Relaxed structures: amorphous As31Ge18S43.9Te7.1

A learned potential made each cell by melting and quenching, and set its density. DFT then relaxed only the atoms.

A cell of the glass (As24Ge14S34Te6), relaxed in r2SCAN-D3:
78
Lattice="13.0806 0 0 0 13.0806 0 0 0 13.0806" pbc="T T T"
Ge 1.303 11.19 -0.001
As 3.682 10.456 0.264
Ge 5.493 7.67 0.376
Te 8.092 0.189 0.836
S 0.939 1.994 0.829
Ge 5.624 4.229 0.8
Ge 12.032 9.588 0.944
S 9.829 10.094 0.96
Ge 8.881 2.723 1.286
S 12.215 7.465 1.563
S 3.788 4.949 1.82
S 0.293 10.983 2.042
As 12.394 1.167 2.154
S 7.213 3.82 2.357
As 9.743 11.823 2.41
S 6.029 7.697 2.545
As 5.988 0.564 2.662
As 10.925 3.139 2.698
S 5.905 11.435 3.076
As 10.813 7.323 3.384
As 1.25 5.893 3.555
As 4.593 6.232 3.552
S 2.756 7.588 3.72
As 7.899 10.787 3.845
S 2.478 0.626 4.035
S 10.936 9.402 4.322
As 0.455 1.624 4.379
S 10.4 1.729 4.375
Ge 6.995 1.199 4.779
S 2.252 4.369 4.942
S 8.974 4.918 5.107
As 12.546 6.673 5.099
As 0.003 9.099 5.058
As 1.958 11.765 5.106
As 12.686 12.602 5.398
Ge 8.724 2.804 5.479
S 8.13 12.364 5.512
S 5.393 1.481 6.338
S 6.034 6.09 6.814
Ge 8.338 6.477 6.793
Ge 1.48 4.55 7.024
Ge 6.201 11.68 7.05
Te 7.735 9.383 7.294
As 12.458 10.009 7.284
Te 12.054 4.011 7.406
S 0.065 0.23 7.52
As 5.395 8.084 7.536
As 2.066 12.269 7.597
S 8.862 2.365 7.657
S 1.947 6.639 7.702
S 2.715 3.001 8.011
Ge 6.753 1.707 8.117
Te 11.436 7.743 8.132
S 1.444 10.151 8.212
S 7.032 12.718 8.91
S 8.665 6.189 9.187
As 9.257 8.283 9.454
S 5.838 3.037 9.602
S 5.346 7.809 9.838
As 12.333 3.511 9.932
As 1.634 6.774 9.945
Ge 1.668 3.086 9.989
As 6.276 9.742 10.547
S 1.998 0.931 10.603
As 12.566 5.829 10.811
Te 4.294 11.444 10.996
As 2.754 4.937 11.196
As 9.784 0.777 11.287
Ge 6.549 1.724 11.35
Te 9.147 3.279 11.833
S 13.045 9.687 12.04
Ge 0.679 0.439 12.318
S 11.547 13.024 12.337
S 0.958 5.382 12.511
S 6.269 5.816 12.46
S 6.883 9.22 12.657
S 4.908 2.435 12.859
S 3.373 8.23 12.991

A cell of the glass (As24Ge14S34Te5), relaxed in r2SCAN-D3:
77
Lattice="13.0055 0 0 0 13.0055 0 0 0 13.0055" pbc="T T T"
S 9.477 8.808 0.426
S 4.351 5.4 0.492
Ge 11.467 7.68 0.461
Te 0.967 3.597 0.725
As 4.406 0.506 1.253
S 10.848 5.694 1.297
As 2.424 6.251 1.286
Te 6.362 10.471 1.491
Ge 5.776 6.846 1.567
As 0.574 12.934 1.678
Ge 8.21 1.194 1.833
Te 6.01 2.523 1.828
S 12.91 8.606 1.921
As 4.316 8.837 2.049
S 9.992 2.525 2.157
S 11.536 12.15 2.405
Ge 10.293 6.655 3.244
As 0.346 4.001 3.34
S 8.394 7.82 3.265
S 8.257 12.54 3.367
Ge 11.079 1.061 3.49
S 5.884 5.574 3.45
As 11.73 8.597 3.849
S 2.48 4.162 4.13
S 13.003 1.921 4.229
As 3.965 8.564 4.515
S 3.104 10.716 4.511
S 10.263 5.089 4.833
As 7.251 6.693 4.821
As 9.251 0.724 5.069
S 3.773 0.921 5.243
S 12.992 7.402 5.345
As 6.246 8.905 5.405
S 12.426 11.793 5.711
As 10.194 11.679 6.15
As 1.98 4.051 6.344
Ge 11.207 6.471 6.334
Ge 3.639 11.957 6.271
Ge 3.888 2.514 6.846
S 9.924 8.247 6.79
S 5.99 3.376 7.069
S 2.78 6.029 7.163
S 5.542 11.58 7.357
As 5.883 7.759 7.576
Ge 0.155 12.512 7.667
S 12.997 1.696 8.03
As 10.767 1.967 7.952
S 12.054 5.345 8.03
S 2.276 12.043 8.047
Ge 8.255 7.637 8.185
As 10.059 12.553 8.518
S 8.482 5.437 8.607
Ge 5.313 9.814 8.775
S 3.731 1.762 8.955
Ge 5.834 2.49 9.101
As 3.508 5.254 9.162
S 11.913 11.601 9.264
S 7.161 0.727 9.443
Te 2.854 9.362 9.517
As 10.468 5.183 9.69
S 8.779 9.109 9.82
S 10.426 2.932 9.984
As 7.062 10.363 10.517
Te 1.414 4.395 10.557
As 3.749 7.242 10.654
S 6.276 3.428 11.11
Ge 6.826 1.292 11.575
S 12.637 7.653 11.569
As 1.458 0.363 11.693
S 4.885 0.135 12.033
Ge 1.685 6.629 11.967
As 6.04 9.002 12.335
S 8.526 0.449 12.713
As 3.189 1.961 12.652
As 7.769 7.33 12.834
As 12.571 1.349 12.943
S 1.218 11.517 13.004

A cell of the glass (As24Ge14S34Te6), relaxed in r2SCAN-D3:
78
Lattice="13.0806 0 0 0 13.0806 0 0 0 13.0806" pbc="T T T"
As 1.7 8.221 0.035
S 1.187 2.879 0.062
S 11.289 1.084 0.237
S 8.029 1.709 0.371
As 7.577 8.945 0.483
S 0.912 6.253 0.89
S 4.607 1.656 1
S 10.613 4.493 1.075
As 7.02 5.488 1.069
S 1.477 12.747 1.077
Ge 0.086 1.412 1.331
S 4.05 10.626 1.257
Ge 8.558 3.599 1.428
Ge 9.536 0.543 1.536
S 9.252 11.436 1.571
S 8.193 6.508 2.658
As 10.463 5.941 2.754
Ge 1.247 6.879 2.972
As 4.133 0.904 3.094
S 3.406 7.379 3.345
Ge 5.01 10.799 3.255
S 13.055 2.025 3.495
As 1.585 3.6 3.451
S 6.016 12.767 3.495
S 0.372 8.831 3.593
S 9.558 1.111 3.681
S 6.314 9.069 3.697
As 8.362 3.046 3.852
S 4.865 2.703 4.269
S 0.455 5.352 4.37
Ge 2.377 8.956 4.582
As 10.335 4.315 4.665
Te 8.37 9.974 4.658
S 3.267 10.971 4.687
Ge 2.956 2.996 5.451
S 9.406 5.968 5.951
S 11.372 12.816 6.445
S 2.414 8.077 6.616
Te 2.251 1.006 6.944
S 8.231 9.237 6.891
S 11.964 9.41 6.905
S 6.924 12.623 6.893
As 0.004 11.458 7.011
S 8.888 2.133 7.18
Te 5.913 3.805 7.312
As 3.393 4.628 7.274
Ge 6.293 10.405 7.575
As 13.04 5.808 7.777
Ge 10.546 5.664 7.868
As 0.527 8.274 7.896
Ge 11.241 0.262 8.624
As 7.646 0.724 8.567
Ge 9.843 3.43 8.721
As 2.274 2.925 8.759
S 13.009 12.09 9.207
S 11.718 2.346 9.327
S 9.878 7.306 9.274
S 9.401 12.603 9.558
As 4.306 1.909 9.735
Te 3.367 9.639 9.713
Ge 6.441 4.501 9.762
S 7.035 10.206 9.852
As 6.517 6.966 9.972
As 3.992 7.112 10.267
Te 0.195 5.601 10.411
S 8.391 3.548 10.453
As 5.225 10.949 10.925
S 3.029 0.479 11.027
S 4.88 3.616 11.15
As 0.213 8.163 11.148
As 10.248 6.243 11.228
Te 10.629 10.192 11.266
As 7.806 6.924 12.127
As 8.488 11.006 12.486
As 11.282 8.084 12.625
As 3.973 7.26 12.68
Ge 5.247 9.397 12.864
Ge 2.681 1.204 13.076

A cell of the glass (As24Ge14S34Te5), relaxed in r2SCAN-D3:
77
Lattice="13.0055 0 0 0 13.0055 0 0 0 13.0055" pbc="T T T"
S 6.049 6.101 0.087
S 3.04 7.172 0.13
S 10.389 11.023 0.471
As 9.918 8.865 0.685
Ge 2.989 12.804 0.695
S 3.321 3.638 0.845
Ge 8.409 12.07 0.83
As 0.57 10.26 1.167
Ge 5.276 2.67 1.293
As 11.76 3.163 1.35
S 2.836 10.603 1.336
As 0.608 0.204 1.466
S 8.736 1.169 1.531
Ge 7.567 8.912 1.575
Ge 12.45 5.489 1.806
Ge 3.061 5.661 1.771
S 4.718 0.595 1.993
Ge 6.29 5.891 2.262
S 7.343 10.999 2.456
S 0.392 2.189 2.599
S 6.723 3.697 2.683
S 1.265 5.617 3.065
S 10.992 6.604 3.076
S 7.675 7.348 3.213
S 4.406 6.284 3.388
As 0.132 10.55 3.61
As 1.407 8.714 4.581
As 10.982 9.678 4.572
As 11.843 6.025 5.111
As 2.35 1.879 5.542
Te 5.611 1.358 5.692
S 2.307 10.438 5.763
S 11.24 11.52 5.938
S 9.774 5.84 6.027
As 12.402 8.269 6.046
S 5.438 8.472 6.031
As 2.464 4.325 6.155
As 12.96 1.78 6.409
S 9.408 1.242 6.646
S 7.578 10.926 6.644
Ge 3.684 9.409 7.129
Ge 9.426 12.05 7.14
As 0.27 4.086 7.396
As 3.769 1.413 7.529
Ge 7.433 1.935 7.458
As 10.107 4.434 7.769
As 7.513 4.454 7.8
As 3.073 7.196 7.927
As 6.556 7.996 7.909
Te 4.063 4.05 8.183
S 0.167 0.864 8.464
As 4.484 11.257 8.485
As 6.8 10.383 8.71
S 6.692 0.694 9.19
S 9.966 11.722 9.298
As 1.027 2.782 9.397
S 10.445 5.986 9.404
S 4.862 7.386 9.353
Te 1.145 7.724 9.573
Te 1.099 10.477 9.675
S 7.139 4.601 10.014
Ge 8.416 12.931 10.358
S 12.316 3.561 10.65
As 3.516 10.701 10.768
Ge 8.894 5.604 10.941
S 9.601 1.65 11.047
Te 8.608 8.236 11.361
S 3.397 12.893 11.448
S 7.252 11.813 11.933
S 6.194 2.511 12.259
S 12.668 0.625 12.506
As 0.347 2.818 12.478
Ge 6.039 8.38 12.604
Ge 8.359 2.452 12.699
S 12.577 6.486 12.817
As 1.059 8.154 12.794
S 9.344 4.51 12.905

A cell of the glass (As24Ge14S34Te6), relaxed in r2SCAN-D3:
78
Lattice="13.0806 0 0 0 13.0806 0 0 0 13.0806" pbc="T T T"
Ge 11.937 3.9 0.036
As 9.052 7.622 0.046
As 5.366 2.48 0.273
As 8.45 3.763 0.258
As 6.004 10.056 0.272
As 11.193 12.133 0.407
S 3.184 1.914 0.556
As 4.102 6.817 0.658
S 9.099 11.412 0.925
S 12.572 2.233 1.414
As 6.323 6.29 1.534
As 7.377 8.558 1.649
As 11.663 5.622 1.727
As 0.984 10.418 1.66
As 4.242 10.867 1.9
As 9.347 4.965 2.236
S 1.062 8.304 2.525
S 2.079 4.434 2.618
Ge 3.125 2.404 2.72
As 9.621 10.095 2.692
Ge 3.233 7.774 2.795
Te 12.015 11.722 2.907
S 5.18 12.684 2.949
As 12.315 3.623 3.191
S 1.757 0.779 3.423
S 9.978 3.193 3.556
S 4.627 9.307 3.599
As 5.387 2.836 3.659
S 8.446 11.422 4.03
Ge 3.083 5.702 4.167
S 5.177 4.92 4.501
S 10.323 6.428 4.989
S 1.274 10.988 5.116
As 4.707 12.271 5.118
As 2.365 13.052 5.47
Ge 9.597 4.312 5.824
S 1.763 5.369 5.927
Te 4.98 1.693 5.986
Ge 8.487 10.388 6.025
As 12.354 1.759 6.075
S 7.426 8.456 6.158
S 3.715 8.459 6.547
S 11.764 3.854 6.587
Ge 9.507 7.659 6.613
S 10.524 9.692 6.551
S 10.606 0.442 6.674
Ge 2.117 10.022 6.931
S 7.589 12.195 6.954
Ge 2.358 6.917 7.418
As 0.698 1.929 8.142
Te 0.46 8.481 8.196
S 3.124 11.627 8.158
S 9.591 6.587 8.512
Ge 11.172 13.038 8.768
S 12.707 11.426 8.917
Ge 1.376 12.801 9.017
S 3.161 5.883 9.236
Ge 7.711 12.474 9.159
S 7.25 1.546 9.338
As 4.977 1.452 9.53
S 12.072 1.819 9.605
As 12.555 5.494 9.754
Ge 10.538 8.343 9.897
S 9.685 12.053 10.081
S 6.287 11.176 10.194
As 1.513 6.634 10.623
Te 4.91 3.549 10.985
S 1.823 0.295 11.131
Ge 5.033 12.725 11.27
S 11.532 6.67 11.352
S 8.78 8.909 11.358
Te 1.004 4.076 11.474
S 10.14 3.28 11.941
As 2.997 11.595 11.855
As 7.435 5.867 12.432
S 4.512 8.619 12.458
Te 12.461 9.95 12.71
S 6.383 0.552 12.894

A cell of the glass (As24Ge14S34Te5), relaxed in r2SCAN-D3:
77
Lattice="13.0055 0 0 0 13.0055 0 0 0 13.0055" pbc="T T T"
As 8.014 8.686 0.017
S 6.276 2.401 0.095
S 2.285 3.831 0.109
As 4.818 6.406 0.172
Ge 11.53 11.452 0.324
S 0.363 12.699 0.416
As 11.64 2.605 0.594
As 7.149 6.483 0.79
S 10.287 4.386 1.09
Ge 1.594 4.168 2.196
As 6.488 2.405 2.322
S 0.41 6.118 2.447
S 8.126 0.806 2.526
S 1.286 9.844 2.469
Te 8.155 9.459 2.59
S 11.27 11.323 2.584
As 0.557 11.904 2.653
S 4.68 1.084 2.8
As 12.768 2.63 2.842
Ge 11.598 4.816 2.858
Ge 12.083 8.904 2.891
S 3.564 4.472 3.183
As 6.832 7.265 3.159
S 4.655 7.959 3.336
Te 9.82 5.976 4.292
Ge 8.379 0.984 4.731
Ge 4.93 1.005 5.029
S 10.095 2.349 4.976
S 12.047 9.304 5.18
Ge 3.099 4.212 5.325
As 5.156 11.603 5.339
S 6.727 2.184 5.629
Ge 4.582 7.743 5.552
S 0.904 4.231 5.816
Ge 11.386 7.306 5.849
S 8.829 12.114 5.813
S 3.335 2.122 6.138
As 0.731 6.463 6.182
Te 6.996 8.758 6.215
S 4.512 5.616 6.405
S 2.862 8.853 6.393
S 1.485 11.787 6.539
S 12.34 0.75 6.623
Ge 3.521 10.942 7.004
Ge 6.971 11.512 7.141
Ge 10.664 2.12 7.153
S 10.939 4.342 7.525
As 8.247 6.885 7.654
S 10.238 7.915 7.713
As 1.119 0.464 7.987
S 0.79 6.503 8.422
As 8.829 0.999 8.478
S 10.028 12.204 9.085
Ge 12.299 4.985 9.168
As 3.842 10.657 9.444
As 1.36 10.154 9.527
As 5.169 7.431 9.707
As 7.647 7.531 10.011
S 0.639 12.257 9.95
As 3.708 0.048 10.136
S 0.361 3.293 10.166
S 5.969 0.449 10.316
S 9.229 2.023 10.496
S 11.013 6.067 10.617
Te 7.56 4.982 10.657
As 10.728 0.384 10.902
As 4.975 5.229 10.935
S 1.297 7.241 11.644
As 4.493 8.502 11.855
As 1.206 9.513 12.017
S 11.895 9.622 12.118
Ge 0.216 4.026 12.294
As 12.339 6.373 12.43
As 6.168 0.153 12.549
S 6.096 9.833 12.594
S 9.636 12.331 12.615
Te 3.573 12.665 12.722
